Relaxed structures from a DFT study of H2S adsorbed on diamond(111), with one H on each top C atom

They can include metastable forms and reference structures, such as a clean host or a free molecule. Learned potentials proposed many of the starting structures, and made any amorphous part.

A slab (C96H34S), relaxed in r2SCAN+rVV10 with the first 48 atoms held:
131
Lattice="10.0616 0 0 -5.0308 8.7136 0 0 0 24" pbc="T T F"
H 1.258 0.726 5
H 3.773 0.726 5
H 6.288 0.726 5
H 8.804 0.726 5
H 0 2.905 5
H 2.515 2.905 5
H 5.031 2.905 5
H 7.546 2.905 5
H -1.258 5.083 5
H 1.258 5.083 5
H 3.773 5.083 5
H 6.288 5.083 5
H -2.515 7.261 5
H 0 7.261 5
H 2.515 7.261 5
H 5.031 7.261 5
C 1.258 0.726 6.101
C 3.773 0.726 6.101
C 6.288 0.726 6.101
C 8.804 0.726 6.101
C 0 2.905 6.101
C 2.515 2.905 6.101
C 5.031 2.905 6.101
C 7.546 2.905 6.101
C -1.258 5.083 6.101
C 1.258 5.083 6.101
C 3.773 5.083 6.101
C 6.288 5.083 6.101
C -2.515 7.261 6.101
C 0 7.261 6.101
C 2.515 7.261 6.101
C 5.031 7.261 6.101
C 0 0 6.615
C 2.515 0 6.615
C 5.031 0 6.615
C 7.546 0 6.615
C -1.258 2.178 6.615
C 1.258 2.178 6.615
C 3.773 2.178 6.615
C 6.288 2.178 6.615
C -2.515 4.357 6.615
C 0 4.357 6.615
C 2.515 4.357 6.615
C 5.031 4.357 6.615
C -3.773 6.535 6.615
C -1.258 6.535 6.615
C 1.258 6.535 6.615
C 3.773 6.535 6.615
C 0 0 8.155
C 2.515 0 8.155
C 5.031 0 8.155
C 7.546 0 8.155
C -1.258 2.178 8.155
C 1.258 2.178 8.155
C 3.773 2.178 8.155
C 6.288 2.178 8.155
C -2.515 4.357 8.155
C 0 4.357 8.155
C 2.515 4.357 8.155
C 5.031 4.357 8.155
C -3.773 6.535 8.155
C -1.258 6.535 8.155
C 1.258 6.535 8.155
C 3.773 6.535 8.155
C 0 1.452 8.668
C 2.515 1.452 8.668
C 5.031 1.452 8.668
C 7.546 1.452 8.668
C -1.258 3.631 8.668
C 1.258 3.63 8.667
C 3.773 3.631 8.667
C 6.289 3.631 8.668
C -2.515 5.809 8.668
C 0 5.809 8.668
C 2.515 5.809 8.667
C 5.031 5.809 8.667
C -3.773 7.987 8.668
C -1.258 7.987 8.668
C 1.257 7.987 8.667
C 3.773 7.987 8.667
C 0 1.452 10.216
C 2.515 1.452 10.216
C 5.031 1.452 10.216
C 7.546 1.452 10.215
C -1.258 3.631 10.215
C 1.257 3.631 10.215
C 3.773 3.63 10.215
C 6.289 3.631 10.215
C -2.515 5.809 10.216
C 0 5.809 10.214
C 2.515 5.809 10.215
C 5.031 5.809 10.215
C -3.773 7.987 10.216
C -1.258 7.987 10.215
C 1.257 7.987 10.214
C 3.773 7.988 10.214
C 1.257 0.726 10.703
C 3.773 0.726 10.703
C 6.289 0.726 10.703
C 8.804 0.726 10.703
C 0 2.904 10.702
C 2.515 2.905 10.702
C 5.031 2.904 10.702
C 7.546 2.904 10.703
C -1.258 5.083 10.703
C 1.257 5.083 10.701
C 3.773 5.083 10.7
C 6.289 5.083 10.702
C -2.515 7.261 10.703
C 0 7.261 10.703
C 2.515 7.262 10.7
C 5.03 7.261 10.702
H 1.257 0.726 11.807
H 3.774 0.725 11.807
H 6.289 0.724 11.807
H 8.803 0.724 11.807
H 0 2.905 11.807
H 2.515 2.905 11.807
H 5.031 2.904 11.807
H 7.546 2.904 11.807
H -1.256 5.084 11.807
H 1.251 5.082 11.805
H 3.778 5.082 11.805
H 6.288 5.083 11.807
H -2.515 7.261 11.807
H 0.001 7.26 11.807
H 2.517 7.268 11.803
H 5.029 7.261 11.807
H 2.617 5.6 13.873
S 1.967 6.601 14.488
H 2.164 6.054 15.698

A slab (C96H34S), relaxed in r2SCAN+rVV10 with the first 48 atoms held:
131
Lattice="10.0616 0 0 -5.0308 8.7136 0 0 0 24" pbc="T T F"
H 1.258 0.726 5
H 3.773 0.726 5
H 6.288 0.726 5
H 8.804 0.726 5
H 0 2.905 5
H 2.515 2.905 5
H 5.031 2.905 5
H 7.546 2.905 5
H -1.258 5.083 5
H 1.258 5.083 5
H 3.773 5.083 5
H 6.288 5.083 5
H -2.515 7.261 5
H 0 7.261 5
H 2.515 7.261 5
H 5.031 7.261 5
C 1.258 0.726 6.101
C 3.773 0.726 6.101
C 6.288 0.726 6.101
C 8.804 0.726 6.101
C 0 2.905 6.101
C 2.515 2.905 6.101
C 5.031 2.905 6.101
C 7.546 2.905 6.101
C -1.258 5.083 6.101
C 1.258 5.083 6.101
C 3.773 5.083 6.101
C 6.288 5.083 6.101
C -2.515 7.261 6.101
C 0 7.261 6.101
C 2.515 7.261 6.101
C 5.031 7.261 6.101
C 0 0 6.615
C 2.515 0 6.615
C 5.031 0 6.615
C 7.546 0 6.615
C -1.258 2.178 6.615
C 1.258 2.178 6.615
C 3.773 2.178 6.615
C 6.288 2.178 6.615
C -2.515 4.357 6.615
C 0 4.357 6.615
C 2.515 4.357 6.615
C 5.031 4.357 6.615
C -3.773 6.535 6.615
C -1.258 6.535 6.615
C 1.258 6.535 6.615
C 3.773 6.535 6.615
C 0 0 8.155
C 2.515 0 8.155
C 5.031 0 8.155
C 7.546 0 8.155
C -1.258 2.178 8.155
C 1.258 2.178 8.155
C 3.773 2.178 8.155
C 6.288 2.178 8.155
C -2.515 4.357 8.155
C 0 4.357 8.155
C 2.515 4.357 8.155
C 5.031 4.357 8.155
C -3.773 6.535 8.156
C -1.258 6.535 8.156
C 1.258 6.535 8.155
C 3.773 6.535 8.155
C 0 1.452 8.668
C 2.515 1.452 8.668
C 5.031 1.452 8.668
C 7.546 1.452 8.668
C -1.258 3.631 8.667
C 1.258 3.631 8.668
C 3.773 3.631 8.667
C 6.288 3.631 8.667
C -2.515 5.809 8.668
C 0 5.809 8.668
C 2.515 5.809 8.668
C 5.031 5.809 8.668
C -3.773 7.987 8.668
C -1.258 7.987 8.668
C 1.258 7.987 8.668
C 3.773 7.987 8.668
C 0 1.452 10.215
C 2.516 1.452 10.216
C 5.031 1.452 10.215
C 7.546 1.452 10.215
C -1.257 3.631 10.214
C 1.258 3.631 10.216
C 3.773 3.631 10.215
C 6.289 3.631 10.215
C -2.515 5.809 10.216
C 0 5.809 10.216
C 2.515 5.809 10.216
C 5.031 5.809 10.216
C -3.773 7.987 10.216
C -1.258 7.987 10.216
C 1.257 7.987 10.215
C 3.773 7.987 10.215
C 1.258 0.726 10.703
C 3.773 0.726 10.703
C 6.288 0.726 10.702
C 8.804 0.726 10.7
C 0 2.905 10.703
C 2.515 2.904 10.703
C 5.031 2.904 10.7
C 7.547 2.905 10.701
C -1.258 5.083 10.703
C 1.258 5.083 10.703
C 3.773 5.083 10.703
C 6.289 5.083 10.703
C -2.515 7.261 10.703
C 0 7.261 10.703
C 2.515 7.261 10.703
C 5.031 7.261 10.703
H 1.258 0.726 11.807
H 3.774 0.726 11.807
H 6.286 0.721 11.805
H 8.807 0.724 11.806
H -0.001 2.905 11.807
H 2.515 2.905 11.807
H 5.028 2.906 11.805
H 7.549 2.911 11.805
H -1.258 5.082 11.807
H 1.257 5.083 11.807
H 3.773 5.083 11.807
H 6.289 5.082 11.807
H -2.515 7.261 11.807
H 0.001 7.262 11.807
H 2.514 7.262 11.807
H 5.031 7.261 11.807
H 7.79 1.446 13.836
H 6.096 2.358 13.826
S 6.896 1.823 14.763

A slab (C96H34S), relaxed in r2SCAN+rVV10 with the first 48 atoms held:
131
Lattice="10.0616 0 0 -5.0308 8.7136 0 0 0 24" pbc="T T F"
H 1.258 0.726 5
H 3.773 0.726 5
H 6.288 0.726 5
H 8.804 0.726 5
H 0 2.905 5
H 2.515 2.905 5
H 5.031 2.905 5
H 7.546 2.905 5
H -1.258 5.083 5
H 1.258 5.083 5
H 3.773 5.083 5
H 6.288 5.083 5
H -2.515 7.261 5
H 0 7.261 5
H 2.515 7.261 5
H 5.031 7.261 5
C 1.258 0.726 6.101
C 3.773 0.726 6.101
C 6.288 0.726 6.101
C 8.804 0.726 6.101
C 0 2.905 6.101
C 2.515 2.905 6.101
C 5.031 2.905 6.101
C 7.546 2.905 6.101
C -1.258 5.083 6.101
C 1.258 5.083 6.101
C 3.773 5.083 6.101
C 6.288 5.083 6.101
C -2.515 7.261 6.101
C 0 7.261 6.101
C 2.515 7.261 6.101
C 5.031 7.261 6.101
C 0 0 6.615
C 2.515 0 6.615
C 5.031 0 6.615
C 7.546 0 6.615
C -1.258 2.178 6.615
C 1.258 2.178 6.615
C 3.773 2.178 6.615
C 6.288 2.178 6.615
C -2.515 4.357 6.615
C 0 4.357 6.615
C 2.515 4.357 6.615
C 5.031 4.357 6.615
C -3.773 6.535 6.615
C -1.258 6.535 6.615
C 1.258 6.535 6.615
C 3.773 6.535 6.615
C 0 0 8.155
C 2.515 0 8.155
C 5.031 0 8.155
C 7.546 0 8.155
C -1.258 2.178 8.155
C 1.258 2.178 8.155
C 3.773 2.178 8.155
C 6.288 2.178 8.155
C -2.515 4.357 8.155
C 0 4.357 8.155
C 2.515 4.357 8.155
C 5.031 4.357 8.155
C -3.773 6.535 8.155
C -1.258 6.535 8.155
C 1.258 6.535 8.155
C 3.773 6.535 8.155
C 0 1.452 8.667
C 2.515 1.452 8.668
C 5.031 1.452 8.668
C 7.546 1.452 8.667
C -1.258 3.631 8.667
C 1.258 3.631 8.668
C 3.773 3.631 8.668
C 6.288 3.631 8.667
C -2.515 5.809 8.668
C 0 5.809 8.668
C 2.515 5.809 8.668
C 5.031 5.809 8.668
C -3.773 7.987 8.668
C -1.258 7.987 8.668
C 1.258 7.987 8.668
C 3.773 7.987 8.667
C 0 1.452 10.215
C 2.516 1.452 10.216
C 5.031 1.452 10.216
C 7.546 1.452 10.214
C -1.258 3.631 10.214
C 1.258 3.631 10.215
C 3.773 3.631 10.216
C 6.288 3.631 10.214
C -2.515 5.809 10.216
C 0 5.809 10.216
C 2.515 5.809 10.216
C 5.031 5.809 10.216
C -3.773 7.987 10.216
C -1.258 7.987 10.216
C 1.257 7.987 10.216
C 3.773 7.987 10.215
C 1.258 0.726 10.702
C 3.773 0.726 10.703
C 6.288 0.726 10.703
C 8.804 0.726 10.7
C 0 2.905 10.701
C 2.515 2.905 10.702
C 5.031 2.904 10.703
C 7.546 2.905 10.7
C -1.258 5.083 10.703
C 1.257 5.083 10.703
C 3.773 5.083 10.703
C 6.289 5.083 10.703
C -2.515 7.261 10.703
C 0 7.261 10.703
C 2.515 7.261 10.702
C 5.031 7.261 10.702
H 1.258 0.726 11.807
H 3.774 0.726 11.807
H 6.29 0.727 11.807
H 8.801 0.721 11.804
H 0.002 2.91 11.805
H 2.515 2.905 11.807
H 5.033 2.904 11.807
H 7.542 2.907 11.804
H -1.258 5.081 11.807
H 1.256 5.082 11.807
H 3.773 5.083 11.807
H 6.29 5.081 11.807
H -2.515 7.261 11.807
H 0 7.261 11.807
H 2.515 7.262 11.807
H 5.03 7.261 11.807
H -0.855 1.722 13.909
S 8.386 2.6 14.506
H -1.271 2.224 15.731

A slab (C96H34S), relaxed in r2SCAN+rVV10 with the first 48 atoms held:
131
Lattice="10.0616 0 0 -5.0308 8.7136 0 0 0 24" pbc="T T F"
H 1.258 0.726 5
H 3.773 0.726 5
H 6.288 0.726 5
H 8.804 0.726 5
H 0 2.905 5
H 2.515 2.905 5
H 5.031 2.905 5
H 7.546 2.905 5
H -1.258 5.083 5
H 1.258 5.083 5
H 3.773 5.083 5
H 6.288 5.083 5
H -2.515 7.261 5
H 0 7.261 5
H 2.515 7.261 5
H 5.031 7.261 5
C 1.258 0.726 6.101
C 3.773 0.726 6.101
C 6.288 0.726 6.101
C 8.804 0.726 6.101
C 0 2.905 6.101
C 2.515 2.905 6.101
C 5.031 2.905 6.101
C 7.546 2.905 6.101
C -1.258 5.083 6.101
C 1.258 5.083 6.101
C 3.773 5.083 6.101
C 6.288 5.083 6.101
C -2.515 7.261 6.101
C 0 7.261 6.101
C 2.515 7.261 6.101
C 5.031 7.261 6.101
C 0 0 6.615
C 2.515 0 6.615
C 5.031 0 6.615
C 7.546 0 6.615
C -1.258 2.178 6.615
C 1.258 2.178 6.615
C 3.773 2.178 6.615
C 6.288 2.178 6.615
C -2.515 4.357 6.615
C 0 4.357 6.615
C 2.515 4.357 6.615
C 5.031 4.357 6.615
C -3.773 6.535 6.615
C -1.258 6.535 6.615
C 1.258 6.535 6.615
C 3.773 6.535 6.615
C 0 0 8.155
C 2.515 0 8.155
C 5.031 0 8.155
C 7.546 0 8.155
C -1.258 2.178 8.155
C 1.258 2.178 8.155
C 3.773 2.178 8.155
C 6.288 2.178 8.155
C -2.515 4.357 8.155
C 0 4.357 8.155
C 2.515 4.357 8.155
C 5.031 4.357 8.155
C -3.773 6.535 8.155
C -1.258 6.535 8.155
C 1.258 6.535 8.155
C 3.773 6.535 8.155
C 0 1.452 8.668
C 2.515 1.452 8.668
C 5.031 1.452 8.667
C 7.546 1.452 8.667
C -1.258 3.631 8.667
C 1.258 3.631 8.668
C 3.773 3.631 8.667
C 6.288 3.631 8.667
C -2.515 5.809 8.668
C 0 5.809 8.668
C 2.515 5.809 8.668
C 5.031 5.809 8.668
C -3.773 7.987 8.668
C -1.258 7.987 8.668
C 1.258 7.987 8.668
C 3.773 7.987 8.668
C 0 1.452 10.215
C 2.515 1.452 10.215
C 5.03 1.452 10.215
C 7.546 1.452 10.215
C -1.257 3.631 10.214
C 1.258 3.631 10.215
C 3.773 3.631 10.214
C 6.288 3.631 10.215
C -2.516 5.809 10.215
C 0 5.809 10.216
C 2.515 5.809 10.215
C 5.03 5.809 10.215
C -3.773 7.987 10.215
C -1.258 7.987 10.215
C 1.258 7.987 10.215
C 3.773 7.987 10.215
C 1.258 0.726 10.703
C 3.773 0.726 10.702
C 6.288 0.726 10.7
C 8.804 0.726 10.702
C 0 2.904 10.703
C 2.515 2.905 10.703
C 5.03 2.905 10.701
C 7.546 2.904 10.7
C -1.258 5.083 10.702
C 1.258 5.083 10.703
C 3.773 5.083 10.703
C 6.288 5.083 10.7
C -2.516 7.261 10.702
C 0 7.261 10.703
C 2.515 7.261 10.703
C 5.031 7.261 10.703
H 1.257 0.727 11.807
H 3.773 0.727 11.807
H 6.288 0.724 11.806
H 8.804 0.726 11.807
H 0 2.904 11.807
H 2.517 2.905 11.807
H 5.024 2.907 11.805
H 7.551 2.904 11.805
H -1.258 5.082 11.807
H 1.258 5.083 11.807
H 3.774 5.081 11.807
H 6.285 5.086 11.805
H -2.516 7.261 11.807
H 0 7.261 11.807
H 2.515 7.261 11.807
H 5.03 7.261 11.807
H 6.218 2.064 13.889
H 6.666 3.934 13.902
S 6.116 3.072 14.77
